Relaxed point defects in LaGeBO5 (P31)

Each is one defect in a periodic cell, named by the atoms that it adds and removes. Nearby atoms may have rearranged, and its site needn't be the most stable one. Unless it was free, the lattice is the bulk crystal's, which may come from another functional.

O in place of one La atom (B9Ge9La8O46, charge -5), loosely relaxed in r2SCAN:
72
Lattice="3.508 -6.076 6.8662 -7.016 0 6.8662 -3.508 -6.076 -6.8662" pbc="T T T"
O -3.576 -5.921 -6.014
B -3.218 -5.412 -4.734
O -3.672 -6.35 -3.709
B -4.281 -6.209 -2.376
La -7.578 -6.075 -2.311
O -5.197 -5.001 -2.315
O -2.962 -8.739 -2.124
O -5.203 -7.334 -2.129
O -3.221 -6.055 -1.409
Ge -1.337 -2.641 -1.092
O -6.794 -5.009 -0.134
B -3.136 -6.634 -0.049
La -4.843 -3.579 -0.027
O -8.514 -7.013 0.087
O -1.679 -6.981 0.078
O -2.551 -2.908 0.113
O -3.922 -7.802 0.234
O -3.562 -5.55 0.837
Ge -0.538 -6.128 1.125
Ge -7.527 -5.941 1.139
B -3.089 -5.241 2.153
O -1.588 -5.093 2.161
O -6.195 -3.414 2.222
O 0.893 -3.282 2.187
O -3.015 -0.635 2.243
O -6.475 -6.66 2.297
O -8.716 -5.198 2.25
O -0.142 -10.09 2.422
La -5.222 -8.713 2.369
O 0.273 -6.941 2.436
O -3.568 -3.841 2.406
O -3.036 -9.624 2.484
La -1.314 -2.461 2.504
O -3.516 -6.23 3.119
Ge -1.577 -9.688 3.386
Ge -4.975 -3.556 3.468
Ge 1.842 -3.461 3.715
O -7.371 -8.432 4.143
B -4.105 -6.148 4.437
O 1.813 -5.066 4.505
O -1.664 -3.894 4.452
O -8.001 -3.821 4.538
O -4.819 -9.912 4.646
O -1.174 -8.461 4.583
O -5.092 -7.238 4.621
La -0.675 -6.023 4.57
O -4.978 -4.93 4.613
O -4.761 -2.263 4.598
O 1.734 -7.324 4.748
La -7.713 -6.259 4.667
O -3.036 -6.214 5.419
Ge -4.988 -8.612 5.78
Ge -1.068 -2.791 5.759
O -3.478 -8.224 6.717
B -2.949 -6.829 6.725
O -0.202 -4.767 6.678
B -6.5 -0.668 6.719
O -6.638 -5.28 6.767
O -6.997 -2.103 6.793
O -2.531 -3.037 6.913
O -1.494 -7.083 7.041
La -4.787 -3.644 6.961
O -6.094 -8.572 7.102
O -3.625 -5.979 7.678
Ge -0.544 -5.845 8.002
B -3.287 -5.508 9.025
La -4.996 -8.596 9.195
O -1.785 -5.338 9.202
O -3.809 -4.174 9.194
O -3.782 -6.492 9.978
B -4.289 -6.207 11.326
O -3.152 -6.206 12.245

O in place of one La atom (B9Ge9La8O46, charge -2, atomic moments summing to 0.8 μB), loosely relaxed in r2SCAN:
72
Lattice="3.508 -6.076 6.8662 -7.016 0 6.8662 -3.508 -6.076 -6.8662" pbc="T T T"
O -3.643 -5.957 -6.034
B -3.275 -5.454 -4.749
O -3.862 -6.373 -3.753
B -4.292 -6.197 -2.376
La -7.688 -6.022 -2.261
O -5.054 -4.935 -2.169
O -5.357 -7.246 -2.102
O -3.154 -6.315 -1.511
Ge -1.413 -2.622 -1.139
Ge -4.894 -8.624 -1.043
B -3.072 -6.679 -0.099
O -6.874 -4.962 -0.072
O -0.057 -2.106 -0.109
O -2.11 -10.173 0.016
O -8.582 -7.015 0.031
La -4.927 -3.497 -0.023
O -1.66 -7.017 0.108
O -2.655 -2.831 0.054
O -3.853 -7.905 0.218
O -3.559 -5.561 0.726
Ge -0.576 -6.099 1.141
Ge -7.611 -5.985 1.138
B -3.172 -5.289 2.093
O -1.67 -5.147 2.232
O -6.21 -3.311 2.179
O 0.797 -3.266 2.22
O -6.591 -6.833 2.251
O -8.783 -5.304 2.296
La -1.416 -2.447 2.305
O -0.172 -10.121 2.389
La -5.108 -8.635 2.408
O 0.314 -6.892 2.401
O -3.592 -3.881 2.408
O -3.239 -0.911 2.37
O -3.109 -10.227 2.451
O -3.714 -6.284 3.002
Ge -1.625 -9.817 3.334
Ge -5.013 -3.503 3.429
O -1.487 -8.394 4.337
O -7.894 -8.36 4.378
B -4.206 -6.102 4.361
O 1.741 -5.071 4.392
La -0.637 -6.084 4.475
O -5.147 -4.929 4.502
O -8.091 -3.809 4.508
O -4.74 -9.79 4.599
O -5.147 -7.213 4.644
O -0.884 -3.644 4.551
O 1.696 -7.315 4.675
La -7.616 -6.175 4.651
O -4.722 -2.308 4.653
O -3.085 -5.991 5.294
Ge -4.865 -8.551 5.816
O -3.339 -8.022 6.641
B -2.899 -6.581 6.626
O 0.435 -5 6.725
B -6.565 -0.665 6.681
O -6.732 -5.173 6.8
O -1.404 -6.663 6.884
La -4.932 -3.622 6.876
O -2.61 -3.095 6.94
O -5.991 -8.636 7.104
O -3.624 -5.811 7.604
Ge -0.417 -5.766 8.214
B -3.273 -5.459 8.963
La -5.042 -8.622 9.193
O -1.818 -5.253 9.191
O -3.748 -4.058 9.173
O -3.799 -6.435 9.9
Ge -5.036 -3.583 10.347
B -4.325 -6.205 11.249
O -3.213 -6.195 12.199

O in place of one La atom (B9Ge9La8O46, charge -4, atomic moments summing to 0.9 μB), loosely relaxed in r2SCAN:
72
Lattice="3.508 -6.076 6.8662 -7.016 0 6.8662 -3.508 -6.076 -6.8662" pbc="T T T"
O -3.564 -5.918 -6.019
B -3.213 -5.434 -4.726
O -3.732 -6.376 -3.729
B -4.255 -6.239 -2.363
O -3.198 -8.97 -2.251
La -7.573 -6.046 -2.305
O -5.113 -4.996 -2.229
O -5.229 -7.329 -2.094
O -3.133 -6.202 -1.462
Ge -1.349 -2.625 -1.085
Ge -4.682 -8.822 -1.031
B -3.068 -6.666 -0.071
O -6.835 -4.968 -0.11
La -4.856 -3.549 0.002
O -8.51 -7.019 0.077
O -1.629 -7.006 0.094
O -2.559 -2.875 0.127
O -3.855 -7.845 0.247
O -3.521 -5.555 0.78
Ge -0.523 -6.131 1.15
Ge -7.53 -5.96 1.147
B -3.094 -5.271 2.125
O 0.849 -3.339 2.133
O -1.598 -5.129 2.202
O -6.189 -3.389 2.225
O -3.034 -0.634 2.236
O -6.454 -6.69 2.279
O -8.712 -5.249 2.287
O -0.118 -10.106 2.439
La -5.124 -8.679 2.373
O -3.564 -3.865 2.4
La -1.346 -2.427 2.425
O 0.311 -6.922 2.46
O -3.014 -9.702 2.553
O -3.584 -6.262 3.071
Ge -1.532 -9.713 3.427
Ge -4.966 -3.546 3.462
O -7.644 -8.356 4.21
B -4.124 -6.154 4.409
O 1.828 -5.069 4.513
O -1.651 -3.861 4.465
O -8.007 -3.797 4.545
O -4.869 -9.891 4.645
O -1.16 -8.445 4.59
O -5.107 -7.248 4.627
La -0.613 -6.057 4.593
O -5.016 -4.939 4.585
O -4.712 -2.27 4.603
O 1.742 -7.315 4.744
La -7.586 -6.172 4.664
O -3.038 -6.179 5.379
Ge -4.975 -8.611 5.808
O -3.466 -8.176 6.714
B -2.94 -6.778 6.703
O -0.248 -4.706 6.688
B -6.49 -0.661 6.713
O -6.627 -5.26 6.802
O -7.004 -2.094 6.794
La -4.831 -3.625 6.939
O -1.484 -7.034 7.013
O -2.579 -2.989 6.953
O -6.082 -8.574 7.126
O -3.6 -5.91 7.657
Ge -0.546 -5.808 8.006
B -3.269 -5.488 9.021
La -4.998 -8.611 9.206
O -1.783 -5.307 9.211
O -3.787 -4.134 9.22
O -3.779 -6.476 9.958
Ge -5.148 -3.551 10.453
B -4.269 -6.211 11.317
O -3.135 -6.213 12.232
